Relaxed surfaces of Tl2PdAs4Se6S2 (P-1)

Miller indices refer to the conventional cell with roughly a = 6.7 Å, b = 7.6 Å, c = 8.5 Å, alpha = 63.7°, beta = 93.5°, gamma = 93.6°. A slab's termination, or an adsorbate's site, needn't be the most stable one. Unless it was free, the lattice is the bulk crystal's, which may come from another functional.

A (001) slab (8 As, 2 Pd, 4 S, 12 Se and 4 Tl atoms), relaxed in r2SCAN+rVV10:
30
Lattice="6.6935 0 0 -0.3151 7.6051 0 0 0 28.0242" pbc="T T F"
Se 3.086 0.188 7.223
As 0.694 6.577 7.649
Se 6.313 0.878 8.136
Tl 2.103 3.364 8.219
S 4.819 5.037 8.268
As 4.193 7.071 9.031
Se 1.106 5.86 9.913
Pd 5.965 4.235 10.158
Se 4.177 2.546 10.426
As 1.069 1.435 11.361
S 0.462 3.497 12.047
Tl 3.48 5.323 11.992
Se 6.03 0.099 12.488
As 4.575 2.019 12.76
Se 2.549 0.706 13.14
Se 2.328 4.252 14.884
As 0.302 2.939 15.265
Se 5.541 4.858 15.536
S 4.416 1.461 15.977
Tl 1.082 7.24 16.033
As 3.808 3.523 16.663
Se 0.701 2.412 17.598
Pd 5.606 0.723 17.866
Se 3.456 6.703 18.111
As 0.369 5.492 18.993
Tl 2.774 1.594 19.805
S -0.257 7.526 19.757
Se 5.258 4.08 19.888
As 3.868 5.986 20.375
Se 1.791 4.77 20.801

A (01-1) slab (12 As, 3 Pd, 6 S, 18 Se and 6 Tl atoms), relaxed in r2SCAN+rVV10:
45
Lattice="6.6935 0 0 1.0256 14.0795 0 0 0 31.5198" pbc="T T F"
Se 4.081 8.741 7.129
Se 0.84 9.787 7.388
As 6.117 8.073 8.26
As 2.623 9.232 8.946
S 2.017 7.17 9.651
Tl 4.73 5.866 10.456
Se 5.782 8.924 10.502
Se 3.624 2.755 11.376
Pd 0.839 7.623 11.64
Se 0.419 3.853 11.801
Tl 3.268 9.494 12.308
As 5.702 1.993 12.403
Se 2.694 6.482 12.828
As 2.225 3.114 13.313
S 6.323 8.059 13.607
S 1.566 1.001 13.743
As 5.713 5.975 14.218
Tl 5.389 13.605 14.597
Se 5.268 2.602 14.697
As 2.211 7.265 15.077
Se 4.252 10.345 15.393
Se 1.008 11.322 15.694
Pd 0.395 1.34 15.76
Se 0.808 5.437 15.826
Se 4.258 6.414 16.127
As 6.299 9.494 16.443
Se 2.216 0.077 16.822
Tl 3.121 3.154 16.923
As 2.797 10.784 17.302
S 5.919 1.679 17.776
S 2.187 8.701 17.913
As 6.285 13.645 18.207
Se 5.816 10.277 18.692
As 1.782 0.687 19.117
Tl 5.242 7.265 19.211
Se 1.397 12.906 19.719
Pd 0.977 9.136 19.88
Se 4.886 14.004 20.144
Se 2.728 7.835 21.017
Tl 3.78 10.893 21.064
S 6.493 9.589 21.869
As 5.887 7.527 22.574
As 2.392 8.686 23.26
Se 0.976 6.972 24.132
Se 4.429 8.018 24.391

A (010) slab (8 As, 2 Pd, 4 S, 12 Se and 4 Tl atoms), relaxed in r2SCAN+rVV10:
30
Lattice="6.6935 0 0 0.7105 8.7579 0 0 0 30.6456" pbc="T T F"
Se 0.484 4.584 7.289
Se 3.716 3.58 7.622
As 5.752 3.607 8.933
As 2.259 4.949 8.918
Se 5.438 5.529 10.377
S 1.652 3.552 10.591
Tl 3.018 6.94 11.763
Tl 4.417 2.87 11.92
Pd 0.475 4.988 12.039
S 5.97 6.395 13.503
Se 2.316 4.568 13.636
Se 6.736 1.5 13.918
Se 3.242 0.49 14.127
As 5.363 4.847 15.022
As 1.863 6.35 15.218
As 5.306 0.257 15.427
As 1.806 1.76 15.623
Se 3.927 6.116 16.518
Se 0.433 5.106 16.727
Se 4.853 2.039 17.01
S 1.199 0.212 17.143
Pd 6.694 1.619 18.607
Tl 2.752 3.736 18.726
Tl 4.861 8.424 18.883
S 5.517 3.055 20.055
Se 1.731 1.077 20.269
As 4.91 1.658 21.728
As 1.417 2.999 21.712
Se 3.453 3.027 23.023
Se 6.685 2.022 23.357
